Relaxed structures from a DFT study of SiF2I2 adsorbed on Si-terminated NbSi2(10-12)

They can include metastable forms and reference structures, such as a clean host or a free molecule. Learned potentials proposed many of the starting structures, and made any amorphous part.

A slab (F2I2Nb27Si61), relaxed in rev-vdW-DF2 with the first 45 atoms held:
92
Lattice="14.3393 0 0 -4.658 10.7008 0 0 0 25" pbc="T T F"
Si 10.837 1.617 6
Si 6.56 2.243 6.037
Si -0.275 5.184 6
Si 9.787 5.81 6.037
Si 2.952 8.751 6
Si -1.325 9.377 6.037
Si 13.782 0.504 6.487
Si 2.67 4.071 6.487
Si 5.897 7.638 6.487
Nb 8.364 0.541 6.881
Si 4.105 1.081 6.863
Nb 11.592 4.108 6.881
Si 7.332 4.648 6.863
Nb 0.479 7.674 6.881
Si 10.559 8.215 6.863
Nb 0.284 2.986 7.313
Nb 3.511 6.553 7.313
Nb 6.738 10.12 7.313
Nb 1.702 0.082 7.744
Nb 4.929 3.648 7.744
Nb 8.156 7.215 7.744
Si 9.119 3.031 7.763
Si -1.993 6.598 7.763
Si 1.234 10.165 7.763
Si 12.238 1.901 8.138
Si 1.126 5.468 8.138
Si 4.353 9.035 8.138
Si 6.803 2.023 8.588
Si 2.526 2.649 8.626
Si 10.03 5.59 8.588
Si 5.753 6.216 8.626
Si -1.082 9.157 8.588
Si 8.981 9.783 8.626
Si 9.748 0.911 9.076
Si -1.364 4.478 9.076
Si 1.863 8.045 9.076
Nb 4.331 0.947 9.47
Si 0.071 1.487 9.451
Nb 7.558 4.514 9.47
Si 3.298 5.054 9.451
Nb 10.785 8.081 9.47
Si 6.525 8.621 9.451
Nb 10.589 3.393 9.901
Nb -0.523 6.96 9.901
Nb 2.704 10.526 9.901
Nb 12.006 0.494 10.311
Si 5.085 3.423 10.324
Nb 0.894 4.06 10.31
Si 8.315 6.991 10.326
Nb 4.119 7.628 10.306
Si -2.801 10.559 10.323
Si 8.221 2.305 10.713
Si 11.445 5.872 10.715
Si 0.336 9.438 10.712
Si 12.834 3.07 11.184
Si 5.945 5.991 11.237
Si 1.723 6.637 11.181
Si 4.949 10.205 11.185
Si 2.727 2.431 11.258
Si 9.18 9.562 11.258
Si 5.71 1.326 11.71
Si 8.932 4.895 11.717
Si -2.178 8.458 11.712
Nb 0.31 1.385 12.035
Nb 3.536 4.951 12.033
Nb 6.759 8.515 12.029
Si 10.461 1.901 12.215
Si -0.647 5.465 12.214
Si 2.577 9.034 12.212
Nb 3.359 0.204 12.409
Nb 6.584 3.77 12.409
Nb 9.809 7.338 12.422
Nb 7.967 0.885 12.869
Si 1.156 3.795 12.947
Nb 11.193 4.451 12.867
Si 4.387 7.357 12.939
Nb 0.082 8.021 12.867
Si 12.267 0.217 12.95
Si 4.207 2.64 13.209
Si 7.389 6.21 13.194
Si -3.675 9.783 13.203
Si 12.802 2.588 13.578
Si 8.921 3.294 13.61
Si 1.707 6.172 13.576
Si -2.183 6.855 13.601
Si 4.921 9.723 13.581
Si 1.036 10.43 13.606
I 9.227 7.704 16.414
I 5.287 6.735 16.665
F 7.897 4.728 16.986
Si 7.552 6.23 17.384
F 7.625 6.317 18.971

A slab (F2I2Nb27Si61), relaxed in rev-vdW-DF2 with the first 45 atoms held:
92
Lattice="14.3393 0 0 -4.658 10.7008 0 0 0 25" pbc="T T F"
Si 10.837 1.617 6
Si 6.56 2.243 6.037
Si -0.275 5.184 6
Si 9.787 5.81 6.037
Si 2.952 8.751 6
Si -1.325 9.377 6.037
Si 13.782 0.504 6.487
Si 2.67 4.071 6.487
Si 5.897 7.638 6.487
Nb 8.364 0.541 6.881
Si 4.105 1.081 6.863
Nb 11.592 4.108 6.881
Si 7.332 4.648 6.863
Nb 0.479 7.674 6.881
Si 10.559 8.215 6.863
Nb 0.284 2.986 7.313
Nb 3.511 6.553 7.313
Nb 6.738 10.12 7.313
Nb 1.702 0.082 7.744
Nb 4.929 3.648 7.744
Nb 8.156 7.215 7.744
Si 9.119 3.031 7.763
Si -1.993 6.598 7.763
Si 1.234 10.165 7.763
Si 12.238 1.901 8.138
Si 1.126 5.468 8.138
Si 4.353 9.035 8.138
Si 6.803 2.023 8.588
Si 2.526 2.649 8.626
Si 10.03 5.59 8.588
Si 5.753 6.216 8.626
Si -1.082 9.157 8.588
Si 8.981 9.783 8.626
Si 9.748 0.911 9.076
Si -1.364 4.478 9.076
Si 1.863 8.045 9.076
Nb 4.331 0.947 9.47
Si 0.071 1.487 9.451
Nb 7.558 4.514 9.47
Si 3.298 5.054 9.451
Nb 10.785 8.081 9.47
Si 6.525 8.621 9.451
Nb 10.589 3.393 9.901
Nb -0.523 6.96 9.901
Nb 2.704 10.526 9.901
Nb 12.006 0.492 10.309
Si 5.085 3.439 10.318
Nb 0.894 4.064 10.31
Si 8.31 6.991 10.321
Nb 4.119 7.63 10.315
Si -2.802 10.56 10.32
Si 8.222 2.306 10.706
Si 11.447 5.874 10.71
Si 0.337 9.431 10.745
Si 2.728 2.437 11.248
Si 12.84 3.069 11.183
Si 1.719 6.651 11.183
Si 9.186 9.567 11.249
Si 4.95 10.202 11.181
Si 5.959 6.004 11.255
Si 5.725 1.355 11.662
Si 8.935 4.895 11.712
Si -2.154 8.468 11.711
Nb 0.313 1.381 12.035
Nb 3.544 4.951 12.03
Nb 6.767 8.518 12.036
Si 10.463 1.898 12.207
Si -0.642 5.453 12.213
Si 2.574 9.04 12.242
Nb 3.357 0.223 12.41
Nb 6.586 3.78 12.406
Nb 9.815 7.342 12.401
Si 12.277 0.2 12.945
Nb 7.973 0.896 12.864
Si 1.164 3.755 12.948
Nb 11.192 4.439 12.858
Si 4.386 7.367 12.95
Nb 0.099 8.016 12.954
Si 4.206 2.644 13.201
Si 7.429 6.204 13.213
Si -3.675 9.77 13.205
Si 1.721 6.107 13.543
Si 12.763 2.544 13.569
Si 8.917 3.296 13.605
Si -2.228 6.835 13.55
Si 4.933 9.745 13.578
Si 1.032 10.542 13.562
I 0.156 8.675 16.013
I -0.814 4.75 16.511
F 2.124 6.2 17.102
Si 0.586 6.571 17.287
F 0.371 6.895 18.832

A slab (F2I2Nb27Si61), relaxed in rev-vdW-DF2 with the first 45 atoms held:
92
Lattice="14.3393 0 0 -4.658 10.7008 0 0 0 25" pbc="T T F"
Si 10.837 1.617 6
Si 6.56 2.243 6.037
Si -0.275 5.184 6
Si 9.787 5.81 6.037
Si 2.952 8.751 6
Si -1.325 9.377 6.037
Si 13.782 0.504 6.487
Si 2.67 4.071 6.487
Si 5.897 7.638 6.487
Nb 8.364 0.541 6.881
Si 4.105 1.081 6.863
Nb 11.592 4.108 6.881
Si 7.332 4.648 6.863
Nb 0.479 7.674 6.881
Si 10.559 8.215 6.863
Nb 0.284 2.986 7.313
Nb 3.511 6.553 7.313
Nb 6.738 10.12 7.313
Nb 1.702 0.082 7.744
Nb 4.929 3.648 7.744
Nb 8.156 7.215 7.744
Si 9.119 3.031 7.763
Si -1.993 6.598 7.763
Si 1.234 10.165 7.763
Si 12.238 1.901 8.138
Si 1.126 5.468 8.138
Si 4.353 9.035 8.138
Si 6.803 2.023 8.588
Si 2.526 2.649 8.626
Si 10.03 5.59 8.588
Si 5.753 6.216 8.626
Si -1.082 9.157 8.588
Si 8.981 9.783 8.626
Si 9.748 0.911 9.076
Si -1.364 4.478 9.076
Si 1.863 8.045 9.076
Nb 4.331 0.947 9.47
Si 0.071 1.487 9.451
Nb 7.558 4.514 9.47
Si 3.298 5.054 9.451
Nb 10.785 8.081 9.47
Si 6.525 8.621 9.451
Nb 10.589 3.393 9.901
Nb -0.523 6.96 9.901
Nb 2.704 10.526 9.901
Nb 12.005 0.496 10.312
Si 5.085 3.428 10.317
Nb 0.894 4.061 10.31
Si 8.315 7.003 10.317
Nb 4.122 7.633 10.314
Si -2.804 10.558 10.318
Si 8.223 2.303 10.74
Si 11.449 5.873 10.707
Si 0.334 9.434 10.708
Si 2.727 2.436 11.248
Si 12.837 3.068 11.178
Si 1.726 6.634 11.182
Si 4.947 10.214 11.173
Si 5.954 6.005 11.252
Si 9.186 9.57 11.254
Si 5.728 1.334 11.714
Si 8.947 4.915 11.675
Si -2.179 8.463 11.712
Nb 0.312 1.386 12.038
Nb 3.54 4.951 12.036
Nb 6.771 8.517 12.028
Si 10.469 1.9 12.232
Si -0.649 5.463 12.212
Si 2.589 9.024 12.218
Nb 3.353 0.21 12.395
Nb 6.585 3.789 12.399
Nb 9.813 7.345 12.406
Si 12.279 0.232 12.945
Nb 7.983 0.886 12.946
Si 1.164 3.786 12.947
Nb 11.194 4.458 12.862
Nb 0.078 8.005 12.861
Si 4.394 7.334 12.955
Si 4.202 2.642 13.2
Si 7.438 6.205 13.204
Si -3.686 9.771 13.213
Si 4.971 9.701 13.536
Si 0.978 10.381 13.542
Si 12.821 2.618 13.576
Si 8.915 3.366 13.563
Si 1.681 6.148 13.577
Si -2.196 6.861 13.604
I 7.5 1.006 15.969
F 10.811 1.322 16.321
Si 9.554 1.825 17.163
I 9.687 4.222 17.497
F 9.609 1.08 18.571

A slab (F2I2Nb27Si61), relaxed in rev-vdW-DF2 with the first 45 atoms held:
92
Lattice="14.3393 0 0 -4.658 10.7008 0 0 0 25" pbc="T T F"
Si 10.837 1.617 6
Si 6.56 2.243 6.037
Si -0.275 5.184 6
Si 9.787 5.81 6.037
Si 2.952 8.751 6
Si -1.325 9.377 6.037
Si 13.782 0.504 6.487
Si 2.67 4.071 6.487
Si 5.897 7.638 6.487
Nb 8.364 0.541 6.881
Si 4.105 1.081 6.863
Nb 11.592 4.108 6.881
Si 7.332 4.648 6.863
Nb 0.479 7.674 6.881
Si 10.559 8.215 6.863
Nb 0.284 2.986 7.313
Nb 3.511 6.553 7.313
Nb 6.738 10.12 7.313
Nb 1.702 0.082 7.744
Nb 4.929 3.648 7.744
Nb 8.156 7.215 7.744
Si 9.119 3.031 7.763
Si -1.993 6.598 7.763
Si 1.234 10.165 7.763
Si 12.238 1.901 8.138
Si 1.126 5.468 8.138
Si 4.353 9.035 8.138
Si 6.803 2.023 8.588
Si 2.526 2.649 8.626
Si 10.03 5.59 8.588
Si 5.753 6.216 8.626
Si -1.082 9.157 8.588
Si 8.981 9.783 8.626
Si 9.748 0.911 9.076
Si -1.364 4.478 9.076
Si 1.863 8.045 9.076
Nb 4.331 0.947 9.47
Si 0.071 1.487 9.451
Nb 7.558 4.514 9.47
Si 3.298 5.054 9.451
Nb 10.785 8.081 9.47
Si 6.525 8.621 9.451
Nb 10.589 3.393 9.901
Nb -0.523 6.96 9.901
Nb 2.704 10.526 9.901
Nb 12.007 0.499 10.315
Si 5.081 3.424 10.317
Nb 0.892 4.063 10.307
Si 8.312 6.995 10.318
Nb 4.121 7.629 10.31
Si -2.796 10.568 10.318
Si 8.219 2.301 10.708
Si 11.451 5.87 10.743
Si 0.337 9.439 10.708
Si 12.833 3.08 11.17
Si 5.954 6.003 11.247
Si 1.725 6.633 11.176
Si 4.953 10.2 11.182
Si 2.732 2.436 11.252
Si 9.181 9.572 11.251
Si 5.704 1.33 11.714
Si 8.956 4.902 11.711
Si -2.165 8.48 11.679
Nb 0.316 1.384 12.029
Nb 3.539 4.953 12.039
Nb 6.768 8.517 12.036
Si 10.476 1.889 12.219
Si -0.644 5.468 12.235
Si 2.579 9.029 12.211
Nb 3.36 0.211 12.407
Nb 6.58 3.778 12.393
Nb 9.813 7.355 12.401
Nb 7.963 0.87 12.861
Si 1.172 3.797 12.931
Si 4.393 7.353 12.947
Nb 0.082 8.024 12.865
Si 12.28 0.199 12.957
Nb 11.211 4.455 12.952
Si 4.196 2.637 13.216
Si 7.428 6.208 13.2
Si -3.679 9.773 13.204
Si 12.856 2.568 13.533
Si 8.86 3.245 13.533
Si 1.716 6.19 13.573
Si -2.196 6.936 13.578
Si 4.909 9.715 13.577
Si 1.032 10.427 13.604
I 10.692 4.54 15.954
I 0.322 3.842 16.749
F -1.282 6.741 17.035
Si -1.619 5.206 17.284
F -1.996 5.053 18.824

A slab (F2I2Nb27Si61), relaxed in rev-vdW-DF2 with the first 45 atoms held:
92
Lattice="14.3393 0 0 -4.658 10.7008 0 0 0 25" pbc="T T F"
Si 10.837 1.617 6
Si 6.56 2.243 6.037
Si -0.275 5.184 6
Si 9.787 5.81 6.037
Si 2.952 8.751 6
Si -1.325 9.377 6.037
Si 13.782 0.504 6.487
Si 2.67 4.071 6.487
Si 5.897 7.638 6.487
Nb 8.364 0.541 6.881
Si 4.105 1.081 6.863
Nb 11.592 4.108 6.881
Si 7.332 4.648 6.863
Nb 0.479 7.674 6.881
Si 10.559 8.215 6.863
Nb 0.284 2.986 7.313
Nb 3.511 6.553 7.313
Nb 6.738 10.12 7.313
Nb 1.702 0.082 7.744
Nb 4.929 3.648 7.744
Nb 8.156 7.215 7.744
Si 9.119 3.031 7.763
Si -1.993 6.598 7.763
Si 1.234 10.165 7.763
Si 12.238 1.901 8.138
Si 1.126 5.468 8.138
Si 4.353 9.035 8.138
Si 6.803 2.023 8.588
Si 2.526 2.649 8.626
Si 10.03 5.59 8.588
Si 5.753 6.216 8.626
Si -1.082 9.157 8.588
Si 8.981 9.783 8.626
Si 9.748 0.911 9.076
Si -1.364 4.478 9.076
Si 1.863 8.045 9.076
Nb 4.331 0.947 9.47
Si 0.071 1.487 9.451
Nb 7.558 4.514 9.47
Si 3.298 5.054 9.451
Nb 10.785 8.081 9.47
Si 6.525 8.621 9.451
Nb 10.589 3.393 9.901
Nb -0.523 6.96 9.901
Nb 2.704 10.526 9.901
Nb 12.006 0.493 10.31
Si 5.086 3.423 10.323
Nb 0.894 4.06 10.308
Si 8.313 6.992 10.324
Nb 4.121 7.628 10.307
Si -2.801 10.559 10.325
Si 8.22 2.304 10.713
Si 11.449 5.872 10.714
Si 0.336 9.436 10.712
Si 12.837 3.073 11.181
Si 1.723 6.632 11.172
Si 4.95 10.203 11.183
Si 2.726 2.431 11.258
Si 5.954 5.998 11.255
Si 9.18 9.565 11.256
Si 5.708 1.325 11.711
Si 8.933 4.894 11.713
Si -2.176 8.46 11.707
Nb 0.31 1.385 12.037
Nb 3.538 4.951 12.03
Nb 6.763 8.516 12.037
Si 10.462 1.901 12.215
Si -0.649 5.464 12.219
Si 2.576 9.036 12.215
Nb 3.358 0.203 12.411
Nb 6.583 3.771 12.41
Nb 9.811 7.338 12.411
Si 12.266 0.218 12.946
Nb 7.967 0.886 12.868
Si 1.163 3.803 12.944
Nb 11.193 4.453 12.866
Si 4.374 7.361 12.943
Nb 0.083 8.023 12.865
Si 4.204 2.637 13.211
Si 7.425 6.203 13.212
Si -3.681 9.772 13.208
Si 12.795 2.582 13.572
Si 8.919 3.296 13.608
Si 1.734 6.196 13.571
Si -2.192 6.87 13.605
Si 4.923 9.733 13.579
Si 1.034 10.43 13.61
I -0.51 4.712 16.6
I 3.499 5.278 16.642
F 1.14 7.495 17.327
Si 1.349 5.937 17.576
F 1.379 5.719 19.152
